Relaxed crystal structures

Zr2Fe3Co (R-3m), relaxed in PBE:
{"group": "R-3m", "cell": {"a": 4.869, "c": 12.355}, "sites": [["Zr", "6c", 0, 0, 0.3758], ["Co", "3a", 0, 0, 0], ["Fe", "9d", 0.5, 0, 0.5]]}

Zr2Fe3Pt (R-3m), relaxed in PBE:
{"group": "R-3m", "cell": {"a": 4.953, "c": 12.913}, "sites": [["Zr", "6c", 0, 0, 0.3801], ["Pt", "3a", 0, 0, 0], ["Fe", "9d", 0.5, 0, 0.5]]}

Zr2Fe3Sn (R-3m), relaxed in PBE:
{"group": "R-3m", "cell": {"a": 5.087, "c": 13.057}, "sites": [["Zr", "6c", 0, 0, 0.3833], ["Sn", "3a", 0, 0, 0], ["Fe", "9d", 0.5, 0, 0.5]]}

Zr2Fe3Ga (R-3m), relaxed in PBE:
{"group": "R-3m", "cell": {"a": 4.997, "c": 12.428}, "sites": [["Zr", "6c", 0, 0, 0.3792], ["Ga", "3a", 0, 0, 0], ["Fe", "9d", 0.5, 0, 0.5]]}
